Relaxed structures from a DFT study of Bi on Al's site at the intrinsic stacking fault on (111) in Al (Fm-3m)

They can include metastable forms, forms that only their symmetry keeps from distorting, and reference structures, such as a clean host or a free molecule. Many lattices were held, and may come from another functional. Learned potentials proposed many of the starting structures, and made any amorphous part.

A periodic cell with the fault and a point defect at one site (131 Al and 1 Bi atoms), relaxed in r2SCAN:
132
Lattice="8.4618 -4.8854 0 0 9.7708 0 0 0 25.3872" pbc="T T T"
Al 5.639 -3.256 2.263
Al 1.41 -0.815 2.261
Al 4.231 -0.814 2.26
Al 7.05 -0.813 2.263
Al 0 1.629 2.261
Al 2.821 1.629 2.261
Al 5.643 1.629 2.263
Al 1.41 4.071 2.26
Al 4.232 4.073 2.263
Al 7.052 4.071 2.26
Al 0 6.512 2.263
Al 2.821 6.512 2.263
Al 7.048 -4.069 4.552
Al 5.633 -1.623 4.552
Al 8.459 -1.627 4.552
Al 1.41 0.814 4.552
Al 4.234 0.816 4.552
Al 7.051 0.814 4.563
Al 2.824 3.259 4.552
Al 5.65 3.262 4.552
Al 1.41 5.69 4.552
Al 4.231 5.7 4.563
Al 0 8.139 4.552
Al 2.821 8.139 4.552
Al 7.026 -2.428 6.834
Al 2.823 -0.001 6.838
Al 1.41 2.445 6.838
Al 4.256 2.457 6.834
Al 8.46 4.884 6.838
Al 1.41 7.299 6.834
Al 5.633 0.007 6.868
Al 8.46 -0.011 6.868
Al 7.062 2.447 6.868
Al 2.822 4.875 6.868
Al 5.65 4.892 6.868
Al 4.221 7.332 6.868
Al 8.393 -3.217 9.06
Al 2.889 1.668 9.06
Al 1.41 8.877 9.06
Al 5.617 -3.238 9.162
Al 4.21 -0.802 9.182
Al 7.023 -0.803 9.162
Al 5.665 1.648 9.162
Al 1.41 4.047 9.182
Al 4.26 4.082 9.162
Al 7.072 4.083 9.182
Al 0.005 6.484 9.162
Al 2.816 6.484 9.162
Al 5.627 -1.62 11.507
Al 8.386 -1.537 11.507
Bi 1.41 0.814 11.484
Al 4.348 0.834 11.507
Al 7.051 0.814 11.504
Al 8.42 3.145 11.507
Al 2.896 3.349 11.507
Al 5.656 3.265 11.507
Al 1.41 5.683 11.507
Al 4.231 5.7 11.504
Al 6.934 5.72 11.507
Al 2.862 8.031 11.507
Al 4.208 -0.801 13.843
Al 1.41 4.045 13.843
Al 7.074 4.084 13.843
Al 5.619 -3.24 13.863
Al 7.026 -0.803 13.863
Al 5.663 1.645 13.863
Al 4.256 4.082 13.863
Al 0.003 6.486 13.863
Al 2.817 6.486 13.863
Al 8.406 -3.225 13.954
Al 2.877 1.661 13.954
Al 1.41 8.892 13.954
Al 5.638 -1.627 16.173
Al 8.459 -1.613 16.195
Al 1.41 0.814 16.189
Al 4.246 0.809 16.195
Al 7.051 0.814 16.179
Al 8.449 3.247 16.195
Al 2.823 3.273 16.195
Al 5.644 3.259 16.173
Al 1.41 5.696 16.173
Al 4.231 5.7 16.179
Al 7.037 5.694 16.195
Al 2.833 8.132 16.195
Al 4.235 -2.445 18.477
Al 7.049 -2.441 18.474
Al 0 0 18.479
Al 2.821 0 18.479
Al 5.645 -0.002 18.477
Al 1.41 2.443 18.479
Al 4.233 2.444 18.474
Al 7.048 2.441 18.477
Al 0 4.889 18.477
Al 2.82 4.889 18.477
Al 5.638 4.883 18.477
Al 1.41 7.326 18.474
Al 1.41 -0.814 20.773
Al 4.232 -0.815 20.773
Al 7.052 -0.813 20.774
Al 0 1.629 20.773
Al 2.821 1.629 20.773
Al 5.642 1.628 20.774
Al 8.461 1.629 20.774
Al 1.41 4.073 20.773
Al 4.23 4.072 20.774
Al 7.05 4.07 20.773
Al 2.822 6.514 20.774
Al 5.641 6.513 20.774
Al 7.051 -4.071 23.065
Al 2.821 -1.628 23.065
Al 5.641 -1.628 23.066
Al 1.41 0.814 23.062
Al 4.231 0.814 23.065
Al 7.051 0.814 23.065
Al 0 3.257 23.065
Al 2.82 3.257 23.065
Al 5.641 3.257 23.066
Al 1.41 5.699 23.066
Al 4.231 5.7 23.065
Al 0 8.142 23.065
Al 4.231 -2.443 25.357
Al 7.051 -2.442 25.357
Al -0.001 0 25.355
Al 2.821 0 25.355
Al 5.642 0 25.357
Al 1.41 2.443 25.355
Al 4.232 2.443 25.357
Al 7.051 2.442 25.357
Al 0 4.886 25.357
Al 2.821 4.886 25.357
Al 5.64 4.886 25.357
Al 1.41 7.327 25.357

A periodic cell with the fault and a point defect at one site (131 Al and 1 Bi atoms), relaxed in r2SCAN:
132
Lattice="8.4618 -4.8854 0 0 9.7708 0 0 0 25.3872" pbc="T T T"
Al 7.043 -0.809 2.25
Al 7.06 4.076 2.25
Al 2.821 6.504 2.25
Al 5.641 -3.257 2.261
Al 8.459 -3.256 2.251
Al 4.231 -0.817 2.251
Al 2.821 1.628 2.251
Al 5.644 1.63 2.251
Al 1.408 4.073 2.251
Al 4.233 4.073 2.251
Al 0 6.514 2.261
Al 1.41 8.953 2.251
Al 8.439 -1.615 4.53
Al 1.409 0.813 4.531
Al 4.233 0.813 4.531
Al 2.821 3.259 4.531
Al 5.664 3.27 4.53
Al 2.821 8.116 4.53
Al 7.059 -4.066 4.562
Al 5.633 -1.624 4.562
Al 7.044 0.82 4.562
Al 1.409 5.69 4.562
Al 4.232 5.69 4.562
Al 0.009 8.146 4.562
Al 2.821 -0.076 6.761
Al 1.344 2.481 6.761
Al 4.297 2.481 6.761
Al 7.031 -2.427 6.868
Al 0.017 0.01 6.884
Al 5.624 0.01 6.884
Al 8.438 0.01 6.868
Al 7.072 2.459 6.868
Al 2.821 4.865 6.884
Al 5.665 4.895 6.868
Al 1.414 7.303 6.868
Al 4.227 7.303 6.868
Al 5.641 -3.257 9.189
Al 8.344 -3.255 9.194
Al 4.288 -0.917 9.194
Al 7.05 -0.813 9.193
Bi 2.821 1.628 9.175
Al 5.759 1.63 9.194
Al 7.053 4.072 9.193
Al 1.35 4.172 9.194
Al 4.291 4.172 9.194
Al 0 6.514 9.189
Al 2.821 6.512 9.193
Al 1.353 8.854 9.194
Al 2.821 -1.606 11.517
Al 5.664 -1.639 11.532
Al 7.072 0.8 11.532
Al 0.019 3.246 11.517
Al 5.622 3.246 11.517
Al 8.439 3.246 11.532
Al 1.412 5.725 11.532
Al 4.229 5.725 11.532
Al 7.031 5.685 11.532
Al 1.355 0.782 11.635
Al 4.287 0.782 11.635
Al 2.821 3.321 11.635
Al 5.641 -3.257 13.859
Al 8.447 -3.251 13.879
Al 4.233 -0.83 13.879
Al 7.056 -0.817 13.855
Al 2.821 1.628 13.876
Al 5.656 1.635 13.879
Al 1.398 4.081 13.879
Al 4.243 4.081 13.879
Al 7.047 4.068 13.855
Al 0 6.514 13.859
Al 2.821 6.52 13.855
Al 1.408 8.941 13.879
Al 5.645 -1.63 16.171
Al 8.459 -1.627 16.176
Al 1.41 0.814 16.177
Al 4.232 0.814 16.177
Al 7.055 0.812 16.171
Al 2.821 3.258 16.177
Al 5.644 3.259 16.176
Al 8.458 3.255 16.171
Al 1.411 5.704 16.171
Al 4.231 5.704 16.171
Al 7.048 5.697 16.171
Al 2.821 8.139 16.176
Al 4.233 -2.443 18.464
Al 7.05 -2.444 18.464
Al 2.821 0 18.465
Al 5.642 -0.001 18.462
Al 1.41 2.443 18.465
Al 4.231 2.443 18.465
Al 7.053 2.442 18.464
Al 0 4.887 18.464
Al 2.821 4.887 18.462
Al 5.641 4.887 18.464
Al 8.46 4.885 18.462
Al 1.409 7.327 18.464
Al 5.641 -3.257 20.762
Al 1.41 -0.814 20.76
Al 4.232 -0.814 20.76
Al 7.052 -0.814 20.761
Al 0 1.628 20.76
Al 2.821 1.628 20.757
Al 5.642 1.628 20.76
Al 1.411 4.072 20.76
Al 4.23 4.072 20.76
Al 7.051 4.071 20.761
Al 0 6.514 20.762
Al 2.821 6.514 20.761
Al 1.41 0.814 23.049
Al 4.232 0.814 23.049
Al 2.821 3.258 23.049
Al 7.051 -4.071 23.052
Al 5.642 -1.629 23.052
Al 8.461 -1.628 23.051
Al 7.052 0.814 23.052
Al 5.642 3.258 23.051
Al 1.41 5.701 23.052
Al 4.231 5.701 23.052
Al -0.001 8.142 23.052
Al 2.821 8.141 23.051
Al 7.05 -2.443 25.346
Al 0 0 25.343
Al 2.821 -0.001 25.345
Al 5.641 0 25.343
Al 8.461 0.001 25.346
Al 1.409 2.443 25.345
Al 4.232 2.443 25.345
Al 7.053 2.443 25.346
Al 2.821 4.886 25.343
Al 5.642 4.887 25.346
Al 1.41 7.327 25.346
Al 4.231 7.327 25.346

A periodic cell with the fault and a point defect at one site (131 Al and 1 Bi atoms), relaxed in r2SCAN:
132
Lattice="8.4618 -4.8854 0 0 9.7708 0 0 0 25.3872" pbc="T T T"
Al 5.62 -3.245 2.229
Al 1.412 -0.815 2.228
Al 0 1.63 2.228
Al 2.842 1.641 2.229
Al 7.05 4.07 2.228
Al 0 6.489 2.229
Al 4.223 -0.809 2.259
Al 7.051 -0.823 2.259
Al 5.649 1.633 2.259
Al 1.411 4.062 2.259
Al 4.239 4.076 2.259
Al 2.812 6.518 2.259
Al 6.989 -4.035 4.458
Al 1.472 0.85 4.458
Al 0 8.071 4.458
Al 2.803 -1.618 4.577
Al 5.618 -1.619 4.56
Al 4.25 0.829 4.56
Al 7.055 0.79 4.56
Al 0 3.237 4.577
Al 2.843 3.266 4.56
Al 5.658 3.267 4.577
Al 1.407 5.675 4.56
Al 4.211 5.715 4.56
Al 4.231 -2.443 6.892
Al 6.994 -2.342 6.893
Bi 0 0 6.902
Al 2.937 -0.001 6.893
Al 5.641 0 6.891
Al 6.993 2.342 6.893
Al 4.231 2.443 6.892
Al 1.468 2.544 6.893
Al 0 4.885 6.892
Al 2.821 4.885 6.891
Al 5.525 4.885 6.893
Al 1.469 7.228 6.893
Al 5.66 -3.268 9.201
Al 4.254 -0.831 9.216
Al 7.055 -0.786 9.216
Al 2.801 1.617 9.201
Al 5.615 1.617 9.216
Al 1.407 4.099 9.216
Al 4.208 4.055 9.216
Al 0 6.536 9.201
Al 2.846 6.502 9.216
Al 1.478 -0.853 9.327
Al 0 1.707 9.327
Al 6.984 4.032 9.327
Al 5.649 -1.632 11.525
Al 4.224 0.809 11.525
Al 7.05 0.823 11.525
Al 2.813 3.254 11.525
Al 1.411 5.708 11.525
Al 4.238 5.695 11.525
Al 7.049 -4.07 11.563
Al 2.844 -1.642 11.559
Al 1.413 0.816 11.563
Al 5.618 3.243 11.559
Al 0 3.284 11.559
Al 0 8.139 11.563
Al 5.637 -3.254 13.856
Al 1.413 -0.816 13.868
Al 4.236 -0.813 13.855
Al 7.047 -0.81 13.855
Al 0 1.632 13.868
Al 2.825 1.631 13.856
Al 5.64 1.623 13.855
Al 1.414 4.075 13.855
Al 4.226 4.073 13.855
Al 7.049 4.07 13.868
Al 0 6.509 13.856
Al 2.822 6.508 13.855
Al 7.05 -4.07 16.164
Al 2.823 -1.63 16.16
Al 5.641 -1.627 16.161
Al 1.412 0.815 16.164
Al 4.232 0.814 16.161
Al 7.05 0.814 16.161
Al 0 3.259 16.16
Al 2.821 3.258 16.161
Al 5.639 3.256 16.16
Al 1.411 5.699 16.161
Al 4.23 5.699 16.161
Al 0 8.141 16.164
Al 0 0 18.449
Al 4.231 -2.443 18.452
Al 7.052 -2.442 18.451
Al 2.821 -0.001 18.451
Al 5.641 0 18.453
Al 1.41 2.443 18.451
Al 4.231 2.442 18.452
Al 7.051 2.443 18.451
Al 0 4.886 18.452
Al 2.821 4.885 18.453
Al 5.641 4.885 18.451
Al 1.411 7.328 18.451
Al 5.64 -3.256 20.747
Al 1.411 -0.814 20.746
Al 4.232 -0.814 20.748
Al 7.051 -0.813 20.748
Al 0 1.629 20.746
Al 2.821 1.629 20.747
Al 5.641 1.628 20.748
Al 1.411 4.072 20.748
Al 4.23 4.071 20.748
Al 7.051 4.071 20.746
Al 0 6.513 20.747
Al 2.821 6.513 20.748
Al 7.051 -4.071 23.04
Al 2.821 -1.629 23.039
Al 5.64 -1.627 23.041
Al 1.411 0.815 23.04
Al 4.233 0.814 23.041
Al 7.05 0.813 23.041
Al 0 3.258 23.039
Al 2.821 3.259 23.041
Al 5.641 3.257 23.039
Al 1.411 5.698 23.041
Al 4.229 5.7 23.041
Al 0 8.141 23.04
Al 4.223 -2.438 25.332
Al 7.049 -2.441 25.334
Al 0 0 25.334
Al 2.824 0.001 25.334
Al 5.641 0 25.344
Al 1.413 2.445 25.334
Al 4.239 2.448 25.332
Al 7.051 2.439 25.334
Al 0 4.876 25.332
Al 2.821 4.885 25.344
Al 5.638 4.887 25.334
Al 1.411 7.325 25.334

A periodic cell with the fault and a point defect at one site (131 Al and 1 Bi atoms), relaxed in r2SCAN:
132
Lattice="8.4618 -4.8854 0 0 9.7708 0 0 0 25.3872" pbc="T T T"
Al 5.641 -3.257 2.28
Al 8.345 -3.257 2.28
Al 4.289 -0.916 2.28
Al 7.052 -0.814 2.28
Bi 2.821 1.628 2.283
Al 5.758 1.628 2.28
Al 7.051 4.071 2.28
Al 1.352 4.173 2.28
Al 4.289 4.173 2.28
Al 0 6.514 2.28
Al 2.821 6.514 2.28
Al 1.352 8.855 2.28
Al 2.821 -1.608 4.593
Al 5.665 -1.638 4.608
Al 7.072 0.799 4.608
Al 0.018 3.247 4.593
Al 5.624 3.247 4.593
Al 8.438 3.247 4.608
Al 1.414 5.725 4.608
Al 4.228 5.725 4.608
Al 7.031 5.684 4.608
Al 1.347 0.777 4.713
Al 4.295 0.777 4.713
Al 2.821 3.33 4.713
Al 4.231 -2.434 6.915
Al 7.059 -2.447 6.915
Al 2.821 -0.002 6.945
Al 5.663 -0.012 6.944
Al 1.408 2.444 6.945
Al 4.233 2.444 6.945
Al 7.044 2.438 6.915
Al 0.007 4.882 6.915
Al 2.821 4.91 6.944
Al 5.634 4.882 6.915
Al 8.44 4.873 6.944
Al 1.41 7.336 6.915
Al 5.641 -3.257 9.213
Al 8.458 -3.258 9.223
Al 4.234 -0.817 9.223
Al 7.06 -0.819 9.224
Al 2.821 1.628 9.223
Al 5.645 1.627 9.223
Al 1.409 4.075 9.223
Al 4.232 4.075 9.223
Al 7.043 4.066 9.224
Al 0 6.514 9.213
Al 2.821 6.523 9.224
Al 1.407 8.954 9.223
Al 2.821 -1.629 11.525
Al 5.643 -1.63 11.524
Al 1.41 0.814 11.524
Al 4.231 0.814 11.524
Al 7.054 0.814 11.524
Al 0 3.257 11.525
Al 2.821 3.258 11.524
Al 5.642 3.257 11.525
Al 8.46 3.255 11.524
Al 1.41 5.702 11.524
Al 4.231 5.702 11.524
Al 7.049 5.699 11.524
Al 5.641 -3.257 13.839
Al 1.41 -0.814 13.838
Al 4.231 -0.814 13.838
Al 7.052 -0.814 13.839
Al 0 1.628 13.838
Al 2.821 1.628 13.834
Al 5.641 1.628 13.838
Al 1.411 4.071 13.838
Al 4.231 4.071 13.838
Al 7.051 4.071 13.839
Al 0 6.514 13.839
Al 2.821 6.514 13.839
Al 7.05 -4.071 16.14
Al 2.821 -1.629 16.139
Al 5.642 -1.629 16.14
Al 1.41 0.814 16.136
Al 4.231 0.814 16.136
Al 7.053 0.814 16.14
Al 0 3.257 16.139
Al 2.821 3.257 16.136
Al 5.642 3.257 16.139
Al 1.41 5.701 16.14
Al 4.231 5.701 16.14
Al -0.001 8.141 16.14
Al 4.232 -2.444 18.429
Al 7.05 -2.443 18.429
Al 0 0 18.427
Al 2.821 -0.001 18.427
Al 5.642 0 18.427
Al 1.41 2.443 18.427
Al 4.232 2.443 18.427
Al 7.053 2.443 18.429
Al -0.001 4.887 18.429
Al 2.821 4.886 18.427
Al 5.642 4.887 18.429
Al 1.409 7.327 18.429
Al 5.641 -3.257 20.735
Al 8.459 -3.256 20.724
Al 4.231 -0.817 20.724
Al 7.044 -0.81 20.723
Al 2.821 1.628 20.724
Al 5.644 1.63 20.724
Al 1.408 4.073 20.724
Al 4.233 4.073 20.724
Al 7.059 4.076 20.723
Al 0 6.514 20.735
Al 2.821 6.505 20.723
Al 1.41 8.953 20.724
Al 7.059 -4.067 23.035
Al 5.633 -1.624 23.035
Al 8.44 -1.616 23.006
Al 1.409 0.813 23.005
Al 4.232 0.813 23.005
Al 7.044 0.819 23.035
Al 2.821 3.259 23.005
Al 5.663 3.269 23.006
Al 1.41 5.691 23.035
Al 4.231 5.691 23.035
Al 0.008 8.147 23.035
Al 2.821 8.118 23.006
Al 2.821 -0.072 25.235
Al 1.348 2.479 25.235
Al 4.293 2.479 25.235
Al 7.031 -2.427 25.337
Al 8.438 0.01 25.337
Al 7.072 2.458 25.337
Al 5.664 4.895 25.337
Al 1.413 7.303 25.337
Al 4.228 7.303 25.337
Al 0.018 0.01 25.353
Al 5.624 0.01 25.353
Al 2.821 4.865 25.353

A periodic cell with the fault and a point defect at one site (131 Al and 1 Bi atoms), relaxed in r2SCAN:
132
Lattice="8.4618 -4.8854 0 0 9.7708 0 0 0 25.3872" pbc="T T T"
Al 5.659 -3.267 2.29
Al 4.251 -0.829 2.306
Al 7.055 -0.79 2.306
Al 2.803 1.618 2.29
Al 5.618 1.619 2.306
Al 1.407 4.096 2.306
Al 4.211 4.056 2.306
Al 0 6.534 2.29
Al 2.844 6.504 2.306
Al 1.473 -0.85 2.409
Al 0 1.7 2.409
Al 6.989 4.035 2.409
Al 7.05 -4.07 4.638
Al 2.842 -1.641 4.636
Al 5.649 -1.633 4.607
Al 1.412 0.815 4.638
Al 4.223 0.809 4.607
Al 7.051 0.823 4.607
Al 5.62 3.244 4.636
Al 0 3.282 4.636
Al 2.812 3.253 4.607
Al 1.411 5.709 4.607
Al 4.239 5.695 4.607
Al 0 8.141 4.638
Al 4.239 -2.447 6.923
Al 7.051 -2.44 6.922
Al 0 0 6.923
Al 2.824 -0.001 6.922
Al 5.641 0 6.912
Al 1.411 2.446 6.922
Al 4.223 2.438 6.923
Al 7.049 2.441 6.922
Al 0 4.895 6.923
Al 2.821 4.885 6.912
Al 5.638 4.884 6.922
Al 1.413 7.326 6.922
Al 5.641 -3.257 9.212
Al 1.411 -0.815 9.212
Al 4.233 -0.815 9.21
Al 7.051 -0.813 9.21
Al 0 1.63 9.212
Al 2.821 1.628 9.212
Al 5.64 1.627 9.21
Al 1.411 4.073 9.21
Al 4.229 4.071 9.21
Al 7.051 4.071 9.212
Al 0 6.514 9.212
Al 2.822 6.513 9.21
Al 7.051 -4.071 11.514
Al 2.821 -1.629 11.513
Al 5.64 -1.628 11.513
Al 1.41 0.814 11.514
Al 4.232 0.815 11.513
Al 7.052 0.813 11.513
Al 0 3.257 11.513
Al 2.821 3.257 11.513
Al 5.641 3.257 11.513
Al 1.41 5.699 11.513
Al 4.23 5.7 11.513
Al 0 8.142 11.514
Al 5.641 -3.257 13.825
Al 1.41 -0.814 13.823
Al 4.232 -0.815 13.825
Al 7.052 -0.813 13.825
Al 0 1.629 13.823
Al 2.821 1.629 13.825
Al 5.64 1.628 13.825
Al 1.41 4.072 13.825
Al 4.23 4.071 13.825
Al 7.051 4.071 13.823
Al 0 6.514 13.825
Al 2.821 6.514 13.825
Al 7.051 -4.071 16.126
Al 2.821 -1.628 16.126
Al 5.64 -1.627 16.128
Al 1.411 0.815 16.126
Al 4.233 0.815 16.128
Al 7.051 0.813 16.128
Al 0 3.257 16.126
Al 2.822 3.258 16.128
Al 5.641 3.257 16.126
Al 1.411 5.698 16.128
Al 4.229 5.7 16.128
Al 0 8.141 16.126
Al 4.223 -2.438 18.414
Al 7.049 -2.441 18.416
Al 0 0 18.415
Al 2.824 0.001 18.416
Al 5.641 0 18.426
Al 1.413 2.445 18.416
Al 4.239 2.447 18.414
Al 7.051 2.44 18.416
Al 0 4.876 18.414
Al 2.821 4.885 18.426
Al 5.638 4.886 18.416
Al 1.411 7.325 18.416
Al 5.62 -3.244 20.702
Al 1.412 -0.815 20.7
Al 4.223 -0.809 20.731
Al 7.051 -0.823 20.731
Al 0 1.63 20.7
Al 2.842 1.641 20.702
Al 5.649 1.633 20.731
Al 1.411 4.062 20.731
Al 4.239 4.076 20.731
Al 7.05 4.07 20.7
Al 0 6.489 20.702
Al 2.812 6.518 20.731
Al 6.989 -4.035 22.929
Al 1.473 0.85 22.929
Al 0 8.07 22.929
Al 2.803 -1.618 23.048
Al 5.618 -1.619 23.032
Al 4.251 0.829 23.032
Al 7.055 0.79 23.032
Al 0 3.236 23.048
Al 2.844 3.267 23.032
Al 5.659 3.267 23.048
Al 1.407 5.675 23.032
Al 4.211 5.715 23.032
Al 4.231 -2.443 25.363
Al 6.993 -2.342 25.363
Bi 0 0 25.363
Al 2.937 0 25.363
Al 5.641 0 25.363
Al 6.993 2.342 25.363
Al 4.231 2.443 25.363
Al 1.469 2.544 25.363
Al 0 4.885 25.363
Al 2.821 4.885 25.363
Al 5.525 4.885 25.363
Al 1.469 7.227 25.363
